Relaxed structures from a DFT study of the etch step *Ti + *NH2 + HBr(g) → *Ti-Br + NH3(g) (HBr turning NH2 into NH3; once the site has reacted with 2 HBr) on bare TiN(100)

They can include metastable forms and reference structures, such as a clean host or a free molecule. Learned potentials proposed many of the starting structures, and made any amorphous part.

A slab (Br3N51Ti52), relaxed in r2SCAN+rVV10 with the first 52 atoms held:
106
Lattice="10.77 0 0 0 10.77 0 0 0 25" pbc="T T F"
N 0 0 6
Ti 2.071 0.414 6
N 4.142 0.828 6
Ti 6.213 1.243 6
N 8.285 1.657 6
Ti 10.356 2.071 6
N 1.657 2.485 6
Ti 3.728 2.9 6
N 5.799 3.314 6
Ti 7.87 3.728 6
N 9.941 4.142 6
Ti 1.243 4.557 6
N 3.314 4.971 6
Ti 5.385 5.385 6
N 7.456 5.799 6
Ti 9.527 6.213 6
N 0.828 6.628 6
Ti 2.9 7.042 6
N 4.971 7.456 6
Ti 7.042 7.87 6
N 9.113 8.285 6
Ti 0.414 8.699 6
N 2.485 9.113 6
Ti 4.557 9.527 6
N 6.628 9.941 6
Ti 8.699 10.356 6
Ti 0 0 8.112
N 2.071 0.414 8.112
Ti 4.142 0.828 8.112
N 6.213 1.243 8.112
Ti 8.285 1.657 8.112
N 10.356 2.071 8.112
Ti 1.657 2.485 8.112
N 3.728 2.9 8.112
Ti 5.799 3.314 8.112
N 7.87 3.728 8.112
Ti 9.941 4.142 8.112
N 1.243 4.557 8.112
Ti 3.314 4.971 8.112
N 5.385 5.385 8.112
Ti 7.456 5.799 8.112
N 9.527 6.213 8.112
Ti 0.828 6.628 8.112
N 2.9 7.042 8.112
Ti 4.971 7.456 8.112
N 7.042 7.87 8.112
Ti 9.113 8.285 8.112
N 0.414 8.699 8.112
Ti 2.485 9.113 8.112
N 4.557 9.527 8.112
Ti 6.628 9.941 8.112
N 8.699 10.356 8.112
Ti 0.413 8.693 10.146
Ti 2.051 0.398 10.239
N 4.14 0.829 10.241
Ti 6.237 1.254 10.211
Ti 10.324 2.085 10.217
N 1.652 2.485 10.246
Ti 3.732 2.898 10.217
N 5.806 3.316 10.241
Ti 7.894 3.709 10.226
Ti 1.225 4.56 10.201
N 3.314 4.972 10.241
Ti 5.395 5.38 10.214
N 7.462 5.795 10.246
Ti 9.54 6.2 10.229
Ti 2.884 7.051 10.247
N 4.973 7.457 10.24
Ti 7.048 7.872 10.21
Ti 4.55 9.532 10.213
N 6.627 9.943 10.246
Ti 8.712 10.376 10.231
N 10.767 0.003 10.26
N 8.284 1.655 10.273
N 9.943 4.142 10.272
N 0.827 6.63 10.26
N 9.114 8.286 10.258
N 2.481 9.111 10.257
Ti 4.127 0.845 12.229
Ti 1.675 2.494 12.235
Ti 5.799 3.31 12.239
Ti 3.342 4.976 12.229
Ti 7.464 5.783 12.238
Ti 4.974 7.44 12.232
Ti 6.629 9.968 12.244
Ti 10.745 0.106 12.286
N 6.181 1.244 12.302
N 10.36 2.055 12.339
N 7.861 3.731 12.347
N 1.271 4.563 12.288
N 9.531 6.246 12.327
Ti 0.85 6.506 12.297
Ti 9.006 8.264 12.274
Ti 2.591 9.135 12.285
N 8.718 10.325 12.324
N 2.058 0.404 12.391
N 3.73 2.906 12.379
Ti 9.92 4.14 12.444
N 5.394 5.385 12.375
N 2.888 7.048 12.399
N 7.052 7.872 12.367
N 4.547 9.529 12.37
Ti 8.257 1.646 12.455
Br 0.392 8.713 14.071
Br 8.047 1.368 14.928
Br 10.22 4.434 14.915

A slab (Br3N51Ti52), relaxed in r2SCAN+rVV10 with the first 52 atoms held:
106
Lattice="10.77 0 0 0 10.77 0 0 0 25" pbc="T T F"
N 0 0 6
Ti 2.071 0.414 6
N 4.142 0.828 6
Ti 6.214 1.243 6
N 8.285 1.657 6
Ti 10.356 2.071 6
N 1.657 2.485 6
Ti 3.728 2.9 6
N 5.799 3.314 6
Ti 7.87 3.728 6
N 9.942 4.142 6
Ti 1.243 4.557 6
N 3.314 4.971 6
Ti 5.385 5.385 6
N 7.456 5.799 6
Ti 9.527 6.214 6
N 0.828 6.628 6
Ti 2.9 7.042 6
N 4.971 7.456 6
Ti 7.042 7.87 6
N 9.113 8.285 6
Ti 0.414 8.699 6
N 2.485 9.113 6
Ti 4.557 9.527 6
N 6.628 9.942 6
Ti 8.699 10.356 6
Ti 0 0 8.112
N 2.071 0.414 8.112
Ti 4.142 0.828 8.112
N 6.214 1.243 8.112
Ti 8.285 1.657 8.112
N 10.356 2.071 8.112
Ti 1.657 2.485 8.112
N 3.728 2.9 8.112
Ti 5.799 3.314 8.112
N 7.87 3.728 8.112
Ti 9.942 4.142 8.112
N 1.243 4.557 8.112
Ti 3.314 4.971 8.112
N 5.385 5.385 8.112
Ti 7.456 5.799 8.112
N 9.527 6.214 8.112
Ti 0.828 6.628 8.112
N 2.9 7.042 8.112
Ti 4.971 7.456 8.112
N 7.042 7.87 8.112
Ti 9.113 8.285 8.112
N 0.414 8.699 8.112
Ti 2.485 9.113 8.112
N 4.557 9.527 8.112
Ti 6.628 9.942 8.112
N 8.699 10.356 8.112
Ti 0.414 8.699 10.146
Ti 2.057 0.406 10.239
N 4.142 0.832 10.242
Ti 6.235 1.251 10.217
Ti 10.329 2.061 10.208
N 1.654 2.487 10.244
Ti 3.735 2.922 10.213
N 5.799 3.314 10.24
Ti 7.863 3.706 10.213
N 9.944 4.141 10.245
Ti 1.271 4.566 10.208
Ti 5.363 5.376 10.217
N 7.456 5.795 10.243
Ti 9.541 6.222 10.239
Ti 2.887 7.029 10.242
N 4.972 7.455 10.244
Ti 7.049 7.871 10.209
Ti 4.55 9.526 10.21
N 6.626 9.941 10.244
Ti 8.711 10.368 10.242
N 8.284 1.654 10.267
N 3.315 4.974 10.267
N 0.828 6.628 10.26
N 9.115 8.288 10.258
N 2.483 9.109 10.258
N 0 10.769 10.26
Ti 4.133 0.839 12.227
Ti 1.684 2.495 12.234
Ti 5.798 3.313 12.247
Ti 9.914 4.132 12.234
Ti 7.467 5.788 12.227
Ti 4.968 7.436 12.239
Ti 6.629 9.961 12.238
Ti 10.745 0.115 12.289
N 6.192 1.239 12.333
N 10.368 2.069 12.323
N 3.736 2.888 12.332
N 7.863 3.739 12.332
N 1.23 4.558 12.323
N 5.406 5.389 12.333
Ti 0.853 6.513 12.289
Ti 9.009 8.256 12.281
Ti 2.589 9.143 12.281
N 8.715 10.331 12.349
N 2.061 0.407 12.393
Ti 8.258 1.653 12.448
Ti 3.339 4.975 12.448
N 9.537 6.221 12.394
N 2.884 7.066 12.351
N 7.05 7.87 12.368
N 4.548 9.527 12.368
Br 0.414 8.703 14.077
Br 8.289 1.654 14.946
Br 3.315 4.962 14.946

A slab (Br3N51Ti52), relaxed in r2SCAN+rVV10 with the first 52 atoms held:
106
Lattice="10.77 0 0 0 10.77 0 0 0 25" pbc="T T F"
N 0 0 6
Ti 2.07 0.41 6
N 4.14 0.83 6
Ti 6.21 1.24 6
N 8.28 1.66 6
Ti 10.36 2.07 6
N 1.66 2.49 6
Ti 3.73 2.9 6
N 5.8 3.31 6
Ti 7.87 3.73 6
N 9.94 4.14 6
Ti 1.24 4.56 6
N 3.31 4.97 6
Ti 5.38 5.38 6
N 7.46 5.8 6
Ti 9.53 6.21 6
N 0.83 6.63 6
Ti 2.9 7.04 6
N 4.97 7.46 6
Ti 7.04 7.87 6
N 9.11 8.28 6
Ti 0.41 8.7 6
N 2.49 9.11 6
Ti 4.56 9.53 6
N 6.63 9.94 6
Ti 8.7 10.36 6
Ti 0 0 8.11
N 2.07 0.41 8.11
Ti 4.14 0.83 8.11
N 6.21 1.24 8.11
Ti 8.28 1.66 8.11
N 10.36 2.07 8.11
Ti 1.66 2.49 8.11
N 3.73 2.9 8.11
Ti 5.8 3.31 8.11
N 7.87 3.73 8.11
Ti 9.94 4.14 8.11
N 1.24 4.56 8.11
Ti 3.31 4.97 8.11
N 5.38 5.38 8.11
Ti 7.46 5.8 8.11
N 9.53 6.21 8.11
Ti 0.83 6.63 8.11
N 2.9 7.04 8.11
Ti 4.97 7.46 8.11
N 7.04 7.87 8.11
Ti 9.11 8.28 8.11
N 0.41 8.7 8.11
Ti 2.49 9.11 8.11
N 4.56 9.53 8.11
Ti 6.63 9.94 8.11
N 8.7 10.36 8.11
Ti 0.412 8.697 10.143
Ti 2.082 0.402 10.24
Ti 6.19 1.246 10.214
N 8.281 1.655 10.243
Ti 10.356 2.085 10.206
N 1.657 2.485 10.247
Ti 3.729 2.873 10.215
N 5.803 3.314 10.239
Ti 7.892 3.732 10.214
Ti 1.223 4.559 10.207
N 3.312 4.967 10.242
Ti 5.39 5.373 10.21
N 7.46 5.798 10.243
Ti 9.541 6.208 10.24
Ti 2.885 7.055 10.241
N 4.972 7.457 10.24
Ti 7.048 7.867 10.209
Ti 4.546 9.554 10.205
N 6.627 9.941 10.241
Ti 8.709 10.352 10.236
N 0.003 0.002 10.256
N 4.137 0.828 10.266
N 9.944 4.142 10.266
N 0.828 6.632 10.258
N 9.114 8.283 10.257
N 2.482 9.112 10.256
Ti 8.275 1.656 12.236
Ti 1.671 2.487 12.245
Ti 5.792 3.307 12.236
Ti 3.335 4.983 12.226
Ti 7.464 5.776 12.241
Ti 4.975 7.433 12.226
Ti 6.62 9.965 12.235
Ti 10.743 0.097 12.276
N 6.223 1.251 12.328
N 10.359 2.043 12.323
N 3.725 2.918 12.336
N 7.853 3.719 12.328
N 1.258 4.569 12.321
Ti 0.853 6.516 12.287
Ti 9.002 8.268 12.28
Ti 2.599 9.138 12.285
N 4.553 9.511 12.315
N 2.045 0.398 12.351
Ti 4.135 0.852 12.446
Ti 9.92 4.141 12.438
N 5.391 5.381 12.373
N 9.536 6.238 12.353
N 2.89 7.052 12.394
N 7.047 7.871 12.365
N 8.706 10.349 12.389
Br 0.393 8.713 14.072
Br 4.187 0.754 14.944
Br 9.957 4.109 14.937

A slab (Br3N51Ti52), relaxed in r2SCAN+rVV10 with the first 52 atoms held:
106
Lattice="10.77 0 0 0 10.77 0 0 0 25" pbc="T T F"
N 0 0 6
Ti 2.07 0.41 6
N 4.14 0.83 6
Ti 6.21 1.24 6
N 8.28 1.66 6
Ti 10.36 2.07 6
N 1.66 2.49 6
Ti 3.73 2.9 6
N 5.8 3.31 6
Ti 7.87 3.73 6
N 9.94 4.14 6
Ti 1.24 4.56 6
N 3.31 4.97 6
Ti 5.38 5.38 6
N 7.46 5.8 6
Ti 9.53 6.21 6
N 0.83 6.63 6
Ti 2.9 7.04 6
N 4.97 7.46 6
Ti 7.04 7.87 6
N 9.11 8.28 6
Ti 0.41 8.7 6
N 2.49 9.11 6
Ti 4.56 9.53 6
N 6.63 9.94 6
Ti 8.7 10.36 6
Ti 0 0 8.11
N 2.07 0.41 8.11
Ti 4.14 0.83 8.11
N 6.21 1.24 8.11
Ti 8.28 1.66 8.11
N 10.36 2.07 8.11
Ti 1.66 2.49 8.11
N 3.73 2.9 8.11
Ti 5.8 3.31 8.11
N 7.87 3.73 8.11
Ti 9.94 4.14 8.11
N 1.24 4.56 8.11
Ti 3.31 4.97 8.11
N 5.38 5.38 8.11
Ti 7.46 5.8 8.11
N 9.53 6.21 8.11
Ti 0.83 6.63 8.11
N 2.9 7.04 8.11
Ti 4.97 7.46 8.11
N 7.04 7.87 8.11
Ti 9.11 8.28 8.11
N 0.41 8.7 8.11
Ti 2.49 9.11 8.11
N 4.56 9.53 8.11
Ti 6.63 9.94 8.11
N 8.7 10.36 8.11
Ti 0.411 8.699 10.143
Ti 2.079 0.402 10.236
Ti 6.215 1.248 10.219
Ti 10.335 2.06 10.203
N 1.656 2.485 10.243
Ti 3.743 2.871 10.214
N 5.8 3.312 10.24
Ti 7.87 3.7 10.213
N 9.943 4.139 10.241
Ti 1.247 4.561 10.21
N 3.315 4.968 10.239
Ti 5.385 5.375 10.213
N 7.458 5.794 10.24
Ti 9.536 6.223 10.241
Ti 2.884 7.057 10.24
N 4.971 7.46 10.239
Ti 7.047 7.874 10.205
Ti 4.546 9.559 10.207
N 6.626 9.943 10.246
Ti 8.703 10.373 10.236
N 4.142 0.828 10.267
N 8.282 1.653 10.266
N 0.827 6.63 10.256
N 9.112 8.29 10.256
N 2.482 9.114 10.257
N 0.003 10.768 10.258
Ti 1.684 2.485 12.232
Ti 5.801 3.309 12.245
Ti 9.922 4.134 12.235
Ti 3.331 4.981 12.228
Ti 7.459 5.785 12.228
Ti 4.974 7.434 12.225
Ti 6.624 9.966 12.242
Ti 10.737 0.11 12.28
N 2.045 0.399 12.347
N 6.211 1.245 12.307
N 10.37 2.065 12.313
N 3.727 2.918 12.335
N 7.865 3.739 12.328
Ti 0.85 6.519 12.284
Ti 9.006 8.257 12.279
Ti 2.597 9.139 12.284
N 4.551 9.513 12.318
N 1.244 4.561 12.367
N 5.391 5.383 12.375
N 9.534 6.221 12.39
N 2.889 7.053 12.392
N 7.046 7.871 12.363
N 8.713 10.333 12.351
Ti 4.131 0.849 12.455
Ti 8.266 1.655 12.454
Br 0.398 8.692 14.076
Br 4.134 0.768 14.939
Br 8.332 1.701 14.94

A slab (Br3N51Ti52), relaxed in r2SCAN+rVV10 with the first 52 atoms held:
106
Lattice="10.77 0 0 0 10.77 0 0 0 25" pbc="T T F"
N 0 0 6
Ti 2.071 0.414 6
N 4.142 0.828 6
Ti 6.213 1.243 6
N 8.285 1.657 6
Ti 10.356 2.071 6
N 1.657 2.485 6
Ti 3.728 2.9 6
N 5.799 3.314 6
Ti 7.87 3.728 6
N 9.941 4.142 6
Ti 1.243 4.557 6
N 3.314 4.971 6
Ti 5.385 5.385 6
N 7.456 5.799 6
Ti 9.527 6.213 6
N 0.828 6.628 6
Ti 2.9 7.042 6
N 4.971 7.456 6
Ti 7.042 7.87 6
N 9.113 8.285 6
Ti 0.414 8.699 6
N 2.485 9.113 6
Ti 4.557 9.527 6
N 6.628 9.941 6
Ti 8.699 10.356 6
Ti 0 0 8.112
N 2.071 0.414 8.112
Ti 4.142 0.828 8.112
N 6.213 1.243 8.112
Ti 8.285 1.657 8.112
N 10.356 2.071 8.112
Ti 1.657 2.485 8.112
N 3.728 2.9 8.112
Ti 5.799 3.314 8.112
N 7.87 3.728 8.112
Ti 9.941 4.142 8.112
N 1.243 4.557 8.112
Ti 3.314 4.971 8.112
N 5.385 5.385 8.112
Ti 7.456 5.799 8.112
N 9.527 6.213 8.112
Ti 0.828 6.628 8.112
N 2.9 7.042 8.112
Ti 4.971 7.456 8.112
N 7.042 7.87 8.112
Ti 9.113 8.285 8.112
N 0.414 8.699 8.112
Ti 2.485 9.113 8.112
N 4.557 9.527 8.112
Ti 6.628 9.941 8.112
N 8.699 10.356 8.112
Ti 0.414 8.696 10.146
Ti 2.056 0.398 10.242
N 4.145 0.83 10.241
Ti 6.242 1.258 10.214
Ti 10.324 2.061 10.21
N 1.652 2.486 10.241
Ti 3.738 2.9 10.216
N 5.8 3.315 10.241
Ti 7.865 3.73 10.22
N 9.94 4.14 10.248
Ti 1.239 4.561 10.208
N 3.318 4.973 10.241
Ti 5.413 5.385 10.215
Ti 9.51 6.217 10.239
Ti 2.89 7.051 10.242
N 4.974 7.458 10.242
Ti 7.053 7.85 10.205
Ti 4.552 9.532 10.212
N 6.628 9.941 10.245
Ti 8.711 10.363 10.238
N 8.285 1.657 10.269
N 7.46 5.797 10.268
N 0.823 6.627 10.259
N 9.115 8.287 10.259
N 2.483 9.112 10.258
N -0.001 10.767 10.259
Ti 4.134 0.846 12.23
Ti 1.68 2.489 12.227
Ti 5.804 3.317 12.246
Ti 9.916 4.138 12.245
Ti 3.328 4.974 12.23
Ti 4.979 7.437 12.236
Ti 6.628 9.969 12.234
Ti 10.743 0.111 12.287
N 6.194 1.241 12.331
N 10.368 2.065 12.326
N 7.867 3.726 12.308
N 5.374 5.38 12.33
Ti 0.856 6.52 12.281
N 7.048 7.885 12.316
Ti 9.003 8.252 12.282
Ti 2.595 9.136 12.286
N 8.714 10.33 12.349
N 2.06 0.404 12.394
N 3.73 2.906 12.378
N 1.242 4.561 12.365
N 9.55 6.228 12.354
N 2.892 7.049 12.392
N 4.552 9.529 12.369
Ti 8.262 1.645 12.456
Ti 7.458 5.781 12.457
Br 0.422 8.683 14.079
Br 8.282 1.642 14.942
Br 7.41 5.845 14.942
